Relaxed point defects in C5H4O2N4 (P-1)

Each is one defect in a periodic cell, named by the atoms that it adds and removes. Nearby atoms may have rearranged, and its site needn't be the most stable one. Unless it was free, the lattice is the bulk crystal's, which may come from another functional.

Fe in place of one N atom (C40FeH32N31O16, charge -1, atomic moments summing to 1.8 μB), loosely relaxed in r2SCAN+rVV10:
120
Lattice="-5.779 7.8932 -0.0346 -2.1896 -2.4078 -10.9454 -8.8651 -7.5357 0.1986" pbc="T T T"
H -8.886 -7.327 -10.556
H -13.681 -0.929 -10.506
H -7.001 0.767 -10.394
H -6.094 -0.773 -10.334
H -12.924 0.656 -10.3
C -13.823 0.07 -10.101
O -15.278 -2.398 -9.977
H -5.264 0.765 -10.022
C -6.203 0.219 -9.892
Fe -7.769 -4.015 -9.812
O -6.983 -2.603 -9.748
N -9.613 -0.175 -9.676
N -11.641 -7.691 -9.57
N -6.849 4.129 -9.596
C -2.96 -1.246 -9.408
O -6.214 3.078 -9.448
C -9.885 -1.256 -9.331
O -7.141 -5.336 -9.152
C -8.159 4.202 -9.074
C -9.439 -3.721 -8.999
C -3.181 -2.56 -8.971
C -10.195 -2.557 -8.924
C -14.043 0 -8.641
N -10.181 -4.741 -8.464
C -6.501 0.065 -8.455
N -8.752 3.154 -8.469
N -4.291 -2.967 -8.291
N -11.392 -2.911 -8.311
H -9.57 -6.037 -8.223
H -12.169 -2.262 -8.097
H -7.852 1.726 -8.125
C -11.348 -4.223 -8.044
H -5.078 -2.315 -8.044
C -9.915 3.614 -8.005
N -9.012 -7.005 -7.888
N -13.499 -0.937 -7.856
H -12.526 -5.967 -7.778
N -7.311 0.902 -7.755
N -6.008 -0.883 -7.656
H -10.889 1.811 -7.507
H -13.356 -4.439 -7.361
C -12.406 -4.975 -7.335
C -10.838 2.842 -7.154
H -6.059 -4.619 -7.122
C -8.927 -7.373 -6.582
C -13.905 -0.621 -6.608
O -2.871 -0.884 -6.522
C -7.349 0.479 -6.461
O -10.168 -0.717 -6.396
C -6.529 -0.643 -6.438
N -6.809 4.074 -6.359
H -12.124 -5.121 -6.286
H -10.451 2.83 -6.129
N -8.279 -3.644 -6.028
O -12.747 -2.325 -5.638
C -9.538 -6.678 -5.527
O -5.451 -2.406 -5.481
N -13.554 -1.391 -5.486
C -7.379 4.626 -5.507
N -3.337 -0.615 -5.402
C -8.073 1.117 -5.449
N -6.252 -1.47 -5.327
N -10.71 -0.453 -5.311
C -8.897 -3.069 -5.226
O -4.098 0.339 -5.172
O -11.51 0.478 -5.129
N -10.055 -6.114 -4.649
N -8.687 1.666 -4.625
H -4.824 3.121 -4.634
O -14.067 -1.098 -4.386
C -8.019 5.268 -4.439
H -6.31 -4.635 -4.343
C -2.985 -1.457 -4.325
O -6.827 -1.211 -4.253
C -9.595 -2.408 -4.207
C -10.391 -1.273 -4.203
H -3.482 2.534 -3.637
C -4.47 2.993 -3.606
C -6.027 -4.78 -3.295
H -10.829 2.632 -3.293
H -4.408 3.991 -3.162
N -7.969 4.811 -3.159
N -3.377 -1.208 -3.057
N -10.857 -1.008 -2.964
N -9.587 -2.819 -2.904
H -5.97 -3.792 -2.832
C -5.428 2.163 -2.849
H -7.458 3.921 -2.845
H -11.925 0.322 -2.652
H -4.39 0.276 -2.674
C -7.058 -5.594 -2.622
H -9.089 -3.681 -2.56
N -5.205 0.886 -2.46
N -6.653 2.553 -2.502
N -12.723 0.967 -2.414
C -2.873 -2.214 -2.336
N -8.253 -5.148 -2.235
C -10.356 -1.964 -2.181
C -6.348 0.406 -1.855
C -13.898 0.53 -1.871
C -7.232 1.484 -1.908
C -8.908 -6.227 -1.761
O -9.218 2.54 -1.567
C -14.134 -0.807 -1.518
N -8.554 1.489 -1.457
O -10.853 -5.083 -1.442
N -5.438 5.616 -1.421
N -10.252 -6.158 -1.322
C -6.431 -0.846 -1.299
O -1.884 0.347 -1.039
O -9.003 0.423 -0.978
C -3.018 -2.411 -0.881
H -3.837 -3.104 -0.672
C -10.609 -2.115 -0.734
N -6.335 -1.858 -0.683
H -11.544 -2.66 -0.572
H -7.89 5.035 -0.5
H -3.228 -1.461 -0.392
H -10.705 -1.132 -0.274
H -9.804 -2.672 -0.249

Fe in place of one N atom (C40FeH32N31O16, charge +1, atomic moments summing to 1.6 μB), loosely relaxed in r2SCAN+rVV10:
120
Lattice="-5.779 7.8932 -0.0346 -2.1896 -2.4078 -10.9454 -8.8651 -7.5357 0.1986" pbc="T T T"
H -8.827 -6.965 -10.506
H -13.586 -0.55 -10.53
H -6.811 0.76 -10.464
H -5.796 -0.714 -10.4
O -15.002 -2.269 -10.053
H -5.087 0.871 -10.09
H -12.886 1.022 -10.137
C -5.985 0.262 -9.95
C -13.786 0.403 -10.044
N -11.452 -7.582 -9.554
N -10.316 0.066 -9.572
O -5.918 3.188 -9.592
N -15.427 -3.296 -9.497
O -7.792 -2.008 -9.455
C -2.715 -1.152 -9.411
C -10.554 -1.032 -9.259
C -7.86 4.29 -9.14
O -7.411 -4.645 -8.952
C -2.887 -2.48 -8.995
C -10.791 -2.357 -8.872
C -9.87 -3.45 -8.738
C -14.064 0.208 -8.61
N -8.436 3.211 -8.572
Fe -8.065 -3.259 -8.515
C -6.271 0.107 -8.51
N -11.972 -2.839 -8.427
N -10.514 -4.523 -8.286
N -3.989 -2.928 -8.322
H -12.776 -2.169 -8.221
H -7.579 1.807 -8.166
H -9.572 -5.994 -8.145
C -9.597 3.643 -8.084
C -11.784 -4.142 -8.045
H -4.756 -2.284 -8.025
N -9.002 -6.808 -7.827
H -12.805 -5.96 -7.821
N -13.58 -0.767 -7.834
N -7.07 0.949 -7.799
H -10.633 1.83 -7.762
N -5.798 -0.865 -7.725
C -12.75 -4.979 -7.335
H -13.73 -4.513 -7.256
C -10.529 2.814 -7.295
H -5.729 -4.61 -7.176
N -8.299 -3.076 -6.642
C -13.985 -0.477 -6.577
C -8.961 -7.208 -6.524
O -10.169 -0.617 -6.512
C -6.319 -0.633 -6.505
C -7.124 0.5 -6.51
O -2.68 -0.939 -6.373
H -12.36 -5.172 -6.325
H -10.131 2.668 -6.283
N -6.745 4.01 -6.183
C -8.834 -2.86 -5.626
O -5.349 -2.49 -5.617
O -12.839 -2.213 -5.641
C -9.561 -6.464 -5.499
N -13.636 -1.277 -5.464
C -7.877 1.087 -5.484
N -6.1 -1.519 -5.423
N -10.667 -0.413 -5.394
N -3.214 -0.682 -5.279
C -7.317 4.538 -5.316
O -3.974 0.28 -5.08
O -11.449 0.503 -5.126
N -10.066 -5.785 -4.698
N -8.527 1.558 -4.64
C -9.489 -2.444 -4.476
H -6.239 -4.698 -4.389
O -6.696 -1.294 -4.355
O -14.147 -0.982 -4.372
H -4.892 2.992 -4.415
C -10.304 -1.312 -4.349
C -7.987 5.172 -4.262
C -2.945 -1.545 -4.192
H -3.547 2.319 -3.469
H -10.77 2.539 -3.359
C -4.52 2.802 -3.401
C -5.967 -4.87 -3.343
N -9.442 -2.972 -3.21
N -10.721 -1.153 -3.094
N -3.417 -1.304 -2.951
N -8.024 4.705 -2.982
H -8.953 -3.868 -2.887
H -5.908 -3.895 -2.851
H -4.425 3.771 -2.902
C -6.995 -5.699 -2.68
C -5.497 1.969 -2.671
H -4.503 0.04 -2.578
H -11.822 0.262 -2.638
H -7.54 3.825 -2.647
C -10.191 -2.181 -2.405
N -12.623 0.877 -2.408
N -8.212 -5.276 -2.337
N -5.316 0.66 -2.342
N -6.709 2.378 -2.297
C -2.974 -2.316 -2.202
C -13.791 0.424 -1.861
C -8.837 -6.357 -1.815
C -6.463 0.202 -1.755
C -7.31 1.303 -1.748
O -10.823 -5.278 -1.524
C -14.017 -0.906 -1.475
O -9.296 2.382 -1.458
N -5.328 5.525 -1.35
N -10.171 -6.312 -1.342
C -6.662 -1.118 -1.324
N -8.657 1.334 -1.318
C -10.439 -2.436 -0.976
N -6.833 -2.214 -0.97
O -1.739 0.212 -0.961
H -11.36 -3.018 -0.872
C -3.251 -2.499 -0.763
O -9.121 0.29 -0.818
H -4.203 -3.025 -0.638
H -9.622 -3.003 -0.526
H -10.584 -1.486 -0.462
H -3.335 -1.523 -0.284
H -8.248 4.804 -0.316

Fe in place of one N atom (C40FeH32N31O16, atomic moments summing to 2.7 μB), loosely relaxed in r2SCAN+rVV10:
120
Lattice="-5.779 7.8932 -0.0346 -2.1896 -2.4078 -10.9454 -8.8651 -7.5357 0.1986" pbc="T T T"
H -8.823 -7.383 -10.518
H -13.576 -0.95 -10.465
H -7.054 0.759 -10.407
H -6.136 -0.776 -10.349
H -12.86 0.657 -10.253
C -13.744 0.046 -10.058
O -15.251 -2.378 -9.953
H -5.317 0.765 -10.045
Fe -7.936 -4.017 -9.93
O -7.169 -2.602 -9.892
C -6.253 0.214 -9.906
N -9.671 -0.174 -9.655
N -11.604 -7.661 -9.575
N -6.842 4.147 -9.59
O -6.223 3.087 -9.452
C -2.938 -1.215 -9.414
C -9.952 -1.246 -9.291
O -7.197 -5.223 -9.158
C -8.152 4.227 -9.07
C -9.517 -3.729 -8.978
C -3.166 -2.528 -8.977
C -10.267 -2.55 -8.886
C -13.971 -0.044 -8.6
C -6.541 0.065 -8.466
N -8.751 3.184 -8.463
N -10.244 -4.744 -8.444
N -11.46 -2.903 -8.304
N -4.284 -2.931 -8.303
H -9.489 -6.199 -8.184
H -12.24 -2.243 -8.083
H -7.852 1.757 -8.118
C -11.41 -4.23 -8.037
H -5.065 -2.274 -8.044
C -9.912 3.651 -8.004
N -8.944 -7.059 -7.848
H -12.589 -5.967 -7.82
N -13.435 -0.968 -7.802
N -7.322 0.921 -7.754
N -6.059 -0.896 -7.675
H -10.92 1.861 -7.504
C -12.482 -4.982 -7.356
H -13.431 -4.447 -7.384
C -10.847 2.892 -7.152
H -6.058 -4.549 -7.103
C -13.853 -0.662 -6.556
C -8.878 -7.422 -6.535
O -2.861 -0.875 -6.542
C -7.35 0.503 -6.457
O -10.126 -0.708 -6.391
C -6.554 -0.637 -6.449
N -6.777 4.09 -6.351
H -12.205 -5.148 -6.31
H -10.453 2.868 -6.129
N -8.29 -3.648 -6.047
O -12.686 -2.363 -5.602
C -9.506 -6.722 -5.493
O -5.466 -2.39 -5.487
C -7.355 4.637 -5.502
N -13.495 -1.437 -5.434
N -3.337 -0.606 -5.426
C -8.048 1.16 -5.436
N -6.264 -1.455 -5.335
N -10.671 -0.447 -5.306
C -8.891 -3.081 -5.228
O -4.097 0.35 -5.199
O -11.474 0.482 -5.127
N -10.038 -6.15 -4.631
N -8.634 1.711 -4.595
H -4.773 3.174 -4.61
C -8.008 5.282 -4.443
H -6.312 -4.653 -4.333
C -2.984 -1.449 -4.348
O -14.011 -1.15 -4.339
O -6.832 -1.187 -4.259
C -9.581 -2.414 -4.205
C -10.36 -1.266 -4.196
H -3.423 2.582 -3.623
C -4.413 3.036 -3.584
C -6.026 -4.811 -3.287
H -10.835 2.585 -3.302
N -7.969 4.835 -3.156
N -3.387 -1.196 -3.083
H -4.361 4.027 -3.126
N -10.834 -1.006 -2.958
N -9.596 -2.838 -2.907
H -5.952 -3.828 -2.817
H -4.343 0.269 -2.76
C -5.367 2.189 -2.847
H -7.448 3.976 -2.827
C -7.064 -5.618 -2.614
H -9.105 -3.705 -2.563
H -11.936 0.299 -2.641
N -5.155 0.891 -2.532
N -6.59 2.573 -2.458
N -12.734 0.943 -2.4
C -2.887 -2.191 -2.345
N -8.257 -5.165 -2.227
C -10.358 -1.979 -2.181
C -6.294 0.411 -1.942
C -13.91 0.514 -1.851
C -7.164 1.491 -1.913
C -8.917 -6.239 -1.747
C -14.149 -0.82 -1.489
O -9.16 2.505 -1.505
O -10.856 -5.093 -1.43
C -6.401 -0.875 -1.442
N -8.501 1.465 -1.433
N -5.463 5.606 -1.386
N -10.259 -6.17 -1.305
O -1.894 0.337 -1.02
O -8.914 0.384 -0.982
C -3.051 -2.381 -0.891
N -6.414 -1.926 -0.921
H -3.843 -3.11 -0.693
C -10.643 -2.142 -0.741
H -11.6 -2.657 -0.607
H -7.911 5.114 -0.486
H -3.301 -1.431 -0.419
H -10.724 -1.164 -0.266
H -9.871 -2.738 -0.247

Fe in place of one N atom (C40FeH32N31O16, charge +2, atomic moments summing to 1 μB), loosely relaxed in r2SCAN+rVV10:
120
Lattice="-5.779 7.8932 -0.0346 -2.1896 -2.4078 -10.9454 -8.8651 -7.5357 0.1986" pbc="T T T"
H -8.855 -7.584 -10.505
H -13.408 -0.989 -10.419
H -6.948 0.736 -10.394
H -6.12 -0.861 -10.313
H -12.933 0.707 -10.227
O -15.132 -2.451 -9.959
C -13.725 -0.023 -10.028
H -5.217 0.619 -10.02
C -6.194 0.139 -9.878
Fe -7.935 -3.979 -9.706
N -11.462 -7.687 -9.576
N -9.6 -0.206 -9.626
N -6.738 4.078 -9.605
O -7.212 -2.593 -9.473
O -6.139 3.007 -9.466
C -2.793 -1.24 -9.407
C -9.964 -1.244 -9.233
O -7.316 -5.304 -9.109
C -8.052 4.179 -9.086
C -3.038 -2.548 -8.968
C -9.588 -3.77 -8.941
C -10.329 -2.533 -8.831
C -13.954 -0.113 -8.575
N -8.671 3.146 -8.495
N -10.312 -4.766 -8.442
C -6.492 0.027 -8.444
N -11.509 -2.877 -8.273
N -4.159 -2.934 -8.291
H -9.51 -6.333 -8.184
H -7.815 1.728 -8.131
C -11.477 -4.223 -8.024
H -4.926 -2.279 -8.01
H -12.304 -2.187 -8.044
C -9.822 3.637 -8.018
H -12.683 -5.926 -7.869
N -8.948 -7.139 -7.826
N -13.399 -1.008 -7.755
N -7.289 0.887 -7.749
N -6.003 -0.926 -7.628
H -10.949 1.893 -7.622
C -12.543 -4.969 -7.356
H -13.474 -4.406 -7.293
C -10.787 2.887 -7.199
H -5.956 -4.474 -7.071
O -2.905 -0.769 -6.552
C -8.874 -7.466 -6.505
C -13.825 -0.689 -6.515
C -7.323 0.485 -6.454
O -10.076 -0.655 -6.427
C -6.51 -0.662 -6.424
N -6.806 4.179 -6.36
H -12.207 -5.22 -6.34
N -8.307 -3.541 -6.205
H -10.367 2.746 -6.194
O -12.623 -2.358 -5.553
C -9.499 -6.731 -5.485
C -7.39 4.732 -5.518
O -5.436 -2.402 -5.42
N -13.452 -1.447 -5.383
N -3.379 -0.51 -5.434
C -8.018 1.15 -5.437
C -8.896 -3.041 -5.333
N -6.24 -1.474 -5.286
N -10.647 -0.409 -5.349
O -4.16 0.429 -5.203
O -11.466 0.502 -5.174
N -10.029 -6.108 -4.656
N -8.607 1.697 -4.593
H -4.884 3.249 -4.621
C -8.041 5.379 -4.458
C -3.015 -1.347 -4.354
H -6.404 -4.638 -4.34
C -9.568 -2.412 -4.276
O -13.974 -1.164 -4.294
C -10.34 -1.242 -4.243
O -6.84 -1.194 -4.232
H -3.491 2.596 -3.724
C -4.47 3.063 -3.623
H -10.897 2.506 -3.408
C -6.068 -4.856 -3.318
N -8.013 4.923 -3.175
N -3.422 -1.103 -3.089
H -4.389 4.037 -3.129
N -9.595 -2.867 -2.995
N -10.81 -1.004 -3.009
C -5.403 2.214 -2.873
H -7.508 4.064 -2.854
H -5.931 -3.894 -2.815
H -9.119 -3.749 -2.653
H -4.359 0.303 -2.735
C -7.101 -5.652 -2.631
H -11.974 0.276 -2.642
N -5.173 0.943 -2.504
N -6.646 2.605 -2.492
C -2.933 -2.109 -2.358
N -12.771 0.912 -2.396
C -10.347 -2.008 -2.25
N -8.295 -5.188 -2.24
C -6.306 0.473 -1.882
C -7.196 1.554 -1.91
C -13.939 0.492 -1.829
C -8.948 -6.249 -1.737
O -10.903 -5.11 -1.462
C -14.194 -0.837 -1.458
O -9.206 2.556 -1.505
N -8.541 1.529 -1.409
N -5.524 5.592 -1.351
N -10.292 -6.17 -1.286
C -6.371 -0.705 -1.196
C -3.115 -2.321 -0.908
O -1.904 0.355 -0.942
O -8.93 0.456 -0.921
C -10.64 -2.19 -0.819
H -3.929 -3.033 -0.734
H -11.62 -2.669 -0.706
N -6.354 -1.681 -0.532
H -7.986 5.146 -0.506
H -3.339 -1.371 -0.422
H -9.899 -2.833 -0.338
H -10.696 -1.218 -0.326

Fe in place of one N atom (C40FeH32N31O16, charge +3, atomic moments summing to 1.5 μB), loosely relaxed in r2SCAN+rVV10:
120
Lattice="-5.779 7.8932 -0.0346 -2.1896 -2.4078 -10.9454 -8.8651 -7.5357 0.1986" pbc="T T T"
H -8.897 -7.037 -10.533
H -13.56 -0.554 -10.518
H -6.827 0.758 -10.503
H -5.804 -0.721 -10.435
H -12.971 1.075 -10.154
O -15.055 -2.275 -10.142
C -13.826 0.396 -10.056
H -5.107 0.869 -10.103
C -6.007 0.253 -9.983
N -11.45 -7.585 -9.58
N -15.451 -3.304 -9.562
O -5.925 3.197 -9.631
N -10.393 0.15 -9.531
C -2.724 -1.156 -9.441
O -7.892 -1.803 -9.323
C -10.642 -0.942 -9.207
C -7.888 4.267 -9.206
O -7.43 -4.518 -9.021
C -2.913 -2.487 -9.044
C -10.863 -2.271 -8.828
C -9.91 -3.364 -8.685
C -6.307 0.095 -8.552
C -14.104 0.214 -8.622
N -8.467 3.199 -8.642
Fe -8.082 -3.163 -8.536
N -4.008 -2.927 -8.367
N -12.037 -2.781 -8.417
N -10.534 -4.446 -8.274
H -9.568 -5.96 -8.172
H -12.862 -2.102 -8.204
H -7.634 1.783 -8.219
C -11.828 -4.085 -8.051
H -4.77 -2.282 -8.056
C -9.627 3.64 -8.136
H -12.822 -5.911 -7.922
N -9.016 -6.777 -7.842
N -13.645 -0.767 -7.84
N -7.118 0.932 -7.842
H -10.689 1.847 -7.811
N -5.801 -0.863 -7.747
C -12.781 -4.959 -7.377
H -13.764 -4.507 -7.266
C -10.554 2.824 -7.338
H -5.737 -4.574 -7.176
N -8.319 -3.039 -6.655
C -14.033 -0.457 -6.582
C -7.141 0.509 -6.55
C -8.981 -7.169 -6.537
O -10.18 -0.597 -6.491
C -6.305 -0.621 -6.537
H -12.368 -5.207 -6.388
O -2.681 -0.939 -6.365
H -10.124 2.656 -6.343
N -6.807 4.002 -6.257
C -8.86 -2.836 -5.638
O -5.334 -2.468 -5.61
O -12.908 -2.193 -5.625
C -9.557 -6.413 -5.506
N -13.697 -1.25 -5.461
C -7.872 1.101 -5.512
N -6.077 -1.492 -5.428
N -10.674 -0.394 -5.37
C -7.348 4.521 -5.365
N -3.205 -0.675 -5.271
O -3.965 0.283 -5.063
O -11.452 0.522 -5.093
N -10.041 -5.741 -4.687
N -8.485 1.584 -4.646
C -9.501 -2.429 -4.473
O -6.663 -1.234 -4.366
O -14.22 -0.946 -4.373
H -4.963 3.035 -4.396
C -10.308 -1.297 -4.329
C -7.978 5.149 -4.282
H -6.24 -4.609 -4.219
C -2.919 -1.543 -4.184
H -3.551 2.341 -3.555
C -4.522 2.81 -3.414
H -10.74 2.505 -3.298
C -5.929 -4.893 -3.204
N -9.447 -2.971 -3.212
N -10.716 -1.149 -3.068
N -7.993 4.67 -3.012
H -8.974 -3.857 -2.908
N -3.351 -1.306 -2.938
H -4.42 3.772 -2.899
C -5.447 1.959 -2.662
H -7.522 3.783 -2.684
C -6.951 -5.751 -2.599
H -5.859 -3.963 -2.627
H -11.772 0.19 -2.596
H -4.397 0.06 -2.538
C -10.19 -2.186 -2.392
N -12.585 0.814 -2.36
N -8.192 -5.326 -2.263
N -5.222 0.665 -2.295
N -6.686 2.339 -2.279
C -2.908 -2.341 -2.202
C -13.751 0.353 -1.851
C -8.814 -6.397 -1.792
C -6.342 0.187 -1.689
C -7.237 1.278 -1.704
O -10.846 -5.38 -1.557
C -14.012 -0.98 -1.513
O -9.27 2.273 -1.437
N -5.372 5.456 -1.398
N -10.171 -6.387 -1.349
N -8.594 1.259 -1.261
C -6.506 -1.131 -1.246
C -10.435 -2.465 -0.966
O -1.698 0.115 -0.974
H -11.368 -3.031 -0.869
N -6.644 -2.232 -0.887
C -3.165 -2.552 -0.769
H -4.112 -3.095 -0.654
O -8.99 0.21 -0.725
H -9.628 -3.057 -0.529
H -10.561 -1.525 -0.427
H -3.27 -1.59 -0.266
H -8.155 4.743 -0.338

Fe in place of one N atom (C40FeH32N31O16, charge -3, atomic moments summing to 0.9 μB), loosely relaxed in r2SCAN+rVV10:
120
Lattice="-5.779 7.8932 -0.0346 -2.1896 -2.4078 -10.9454 -8.8651 -7.5357 0.1986" pbc="T T T"
H -8.589 -7.03 -10.463
H -6.09 -0.836 -10.47
H -13.431 -0.659 -10.519
H -6.983 0.718 -10.507
H -12.629 0.874 -10.187
H -5.259 0.675 -10.126
O -7.667 -2.5 -9.98
O -15.035 -2.399 -9.977
C -6.206 0.141 -10.003
C -13.552 0.308 -10.032
N -9.909 0.059 -9.655
N -6.638 4.135 -9.581
N -11.331 -7.645 -9.52
N -8.134 -3.549 -9.456
C -2.686 -1.203 -9.382
C -10.074 -1.058 -9.358
O -6.008 3.068 -9.403
O -7.469 -4.6 -9.284
C -7.94 4.232 -9.073
C -9.458 -3.507 -9.026
C -2.944 -2.516 -8.979
C -10.288 -2.388 -8.993
C -6.51 -0.017 -8.567
C -13.791 0.121 -8.587
N -10.087 -4.584 -8.497
N -8.586 3.178 -8.52
N -4.099 -2.921 -8.356
N -11.449 -2.84 -8.411
H -12.247 -2.197 -8.163
H -7.784 1.7 -8.223
H -9.237 -6.06 -8.129
C -11.287 -4.151 -8.114
H -4.889 -2.274 -8.108
C -9.759 3.651 -8.103
N -7.294 0.836 -7.866
N -8.737 -6.923 -7.799
H -12.332 -5.969 -7.834
N -6.029 -0.98 -7.776
N -13.289 -0.87 -7.848
H -10.825 1.854 -7.798
C -12.282 -4.972 -7.391
H -5.982 -4.562 -7.404
H -13.265 -4.505 -7.396
C -10.779 2.862 -7.378
C -13.697 -0.639 -6.57
C -7.329 0.418 -6.561
C -8.708 -7.372 -6.49
O -2.806 -0.806 -6.485
C -6.527 -0.718 -6.546
H -11.963 -5.095 -6.351
H -10.5 2.764 -6.324
N -8.392 -3.464 -6.192
O -10.287 -0.486 -6.197
N -6.738 4.215 -6.224
O -12.591 -2.484 -5.731
O -5.367 -2.416 -5.555
C -9.411 -6.728 -5.477
N -13.31 -1.459 -5.55
C -7.991 1.114 -5.546
N -6.213 -1.502 -5.425
N -3.345 -0.54 -5.385
C -7.308 4.769 -5.373
C -8.943 -3.01 -5.269
O -4.18 0.378 -5.221
N -10.674 -0.398 -4.997
N -10.051 -6.149 -4.687
N -8.534 1.728 -4.718
H -6.589 -4.649 -4.648
O -11.487 0.601 -4.619
H -4.735 3.097 -4.427
C -3.008 -1.341 -4.284
O -6.798 -1.233 -4.349
O -13.723 -1.147 -4.307
C -7.996 5.407 -4.336
C -9.536 -2.452 -4.132
C -10.254 -1.261 -4.038
C -6.489 -4.639 -3.556
Fe -12.916 0.334 -3.39
C -4.507 2.967 -3.365
H -11.205 3.084 -3.388
H -3.524 2.503 -3.272
H -6.777 -3.648 -3.192
N -8.057 4.929 -3.054
C -7.298 -5.741 -2.976
N -3.51 -1.121 -3.046
N -9.436 -3.005 -2.87
H -4.488 3.962 -2.913
N -10.573 -1.129 -2.709
C -5.552 2.156 -2.703
H -7.569 4.052 -2.713
H -4.614 0.211 -2.629
N -5.409 0.846 -2.385
N -6.761 2.598 -2.369
N -8.389 -5.438 -2.276
H -8.832 -4.485 -2.33
C -3.056 -2.125 -2.293
H -10.9 -0.279 -2.259
C -10.053 -2.195 -2.035
C -14.174 0.151 -1.949
C -6.592 0.409 -1.828
C -7.418 1.535 -1.839
C -9.025 -6.534 -1.721
O -9.4 2.662 -1.649
C -5.602 6.475 -1.55
C -6.819 -0.907 -1.428
N -8.743 1.608 -1.439
O -10.83 -5.204 -1.273
N -1.394 1.214 -1.315
N -6.989 -2.01 -1.087
N -5.708 5.404 -1.079
C -3.389 -2.337 -0.872
O -9.247 0.569 -0.897
H -4.289 -2.952 -0.791
O -1.914 0.263 -0.664
C -10.24 -2.383 -0.584
H -11.25 -2.754 -0.383
H -3.585 -1.381 -0.39
H -8.355 5.038 -0.393
H -9.526 -3.104 -0.191
H -10.131 -1.426 -0.07

Fe in place of one N atom (C40FeH32N31O16, charge -2, atomic moments summing to 1.4 μB), loosely relaxed in r2SCAN+rVV10:
120
Lattice="-5.779 7.8932 -0.0346 -2.1896 -2.4078 -10.9454 -8.8651 -7.5357 0.1986" pbc="T T T"
H -6.968 0.676 -10.563
H -6.088 -0.885 -10.55
H -13.519 -0.643 -10.469
H -8.595 -6.969 -10.378
H -5.244 0.612 -10.176
H -12.624 0.842 -10.163
O -7.741 -2.518 -10.052
C -6.196 0.084 -10.066
C -13.571 0.327 -9.975
N -9.983 0.052 -9.759
O -14.923 -2.404 -9.748
N -8.191 -3.545 -9.503
N -11.333 -7.66 -9.444
C -10.134 -1.051 -9.414
N -6.561 4.118 -9.434
O -7.538 -4.587 -9.327
C -2.657 -1.226 -9.318
O -5.962 3.043 -9.277
C -9.517 -3.493 -9.033
C -10.334 -2.371 -8.991
C -7.899 4.207 -8.991
C -2.906 -2.546 -8.919
C -6.501 -0.091 -8.633
N -10.121 -4.554 -8.46
C -13.778 0.16 -8.52
N -8.559 3.144 -8.485
N -4.082 -2.965 -8.362
N -11.469 -2.798 -8.359
H -7.743 1.645 -8.254
H -9.258 -6.047 -8.077
H -4.89 -2.322 -8.146
H -12.25 -2.133 -8.092
C -9.754 3.602 -8.117
C -11.305 -4.108 -8.04
N -7.257 0.776 -7.916
H -10.888 1.827 -7.928
N -6.031 -1.061 -7.848
N -13.236 -0.798 -7.762
N -8.738 -6.889 -7.739
H -12.4 -5.89 -7.726
H -5.984 -4.577 -7.429
C -10.801 2.804 -7.446
C -12.275 -4.907 -7.265
H -13.235 -4.399 -7.183
C -6.502 -0.786 -6.608
C -7.272 0.368 -6.611
O -2.816 -0.762 -6.454
C -13.633 -0.544 -6.486
C -8.676 -7.305 -6.422
H -10.519 2.62 -6.403
H -11.885 -5.067 -6.254
O -10.089 -0.363 -6.257
N -8.395 -3.425 -6.201
N -6.655 4.337 -6.211
O -5.344 -2.492 -5.638
O -12.486 -2.337 -5.591
C -7.886 1.106 -5.593
N -6.17 -1.568 -5.489
C -9.392 -6.685 -5.401
N -13.237 -1.331 -5.434
N -3.345 -0.497 -5.357
C -7.249 4.853 -5.353
C -8.95 -2.963 -5.284
O -4.176 0.411 -5.183
N -10.525 -0.269 -5.079
N -8.393 1.767 -4.78
H -6.558 -4.673 -4.701
O -11.386 0.698 -4.732
N -10.041 -6.159 -4.584
O -6.7 -1.274 -4.4
C -3.002 -1.309 -4.254
H -4.719 3.071 -4.309
C -7.964 5.458 -4.312
C -9.564 -2.381 -4.171
O -13.656 -0.955 -4.226
C -10.199 -1.144 -4.101
C -6.443 -4.616 -3.613
H -5.371 -4.7 -3.416
H -6.802 -3.641 -3.268
Fe -12.495 0.297 -3.194
H -3.572 2.355 -3.161
C -4.524 2.879 -3.248
C -7.154 -5.748 -2.98
N -3.524 -1.118 -3.024
N -8.013 4.971 -3.037
N -9.684 -2.996 -2.936
N -10.718 -0.978 -2.813
C -5.631 2.095 -2.658
H -4.46 3.848 -2.747
H -7.545 4.07 -2.711
H -4.756 0.138 -2.59
H -8.803 -4.592 -2.374
N -5.554 0.775 -2.375
N -6.842 2.577 -2.376
N -8.28 -5.498 -2.314
C -3.047 -2.115 -2.275
C -10.365 -2.176 -2.165
H -10.218 -0.119 -2.148
C -6.786 0.365 -1.897
C -7.577 1.521 -1.931
C -13.834 0.14 -1.831
O -9.537 2.721 -1.8
C -8.825 -6.611 -1.696
N -8.912 1.635 -1.649
C -7.056 -0.938 -1.488
C -5.299 6.448 -1.477
O -10.707 -5.389 -1.263
O -9.523 0.537 -1.215
N -10.084 -6.471 -1.117
N -7.244 -2.029 -1.114
N -5.424 5.361 -1.049
C -3.394 -2.355 -0.862
H -4.319 -2.936 -0.808
C -10.698 -2.377 -0.741
O -1.692 0.089 -0.674
H -11.749 -2.673 -0.64
H -3.553 -1.404 -0.356
H -8.387 4.97 -0.396
H -10.068 -3.155 -0.312
H -10.579 -1.444 -0.185
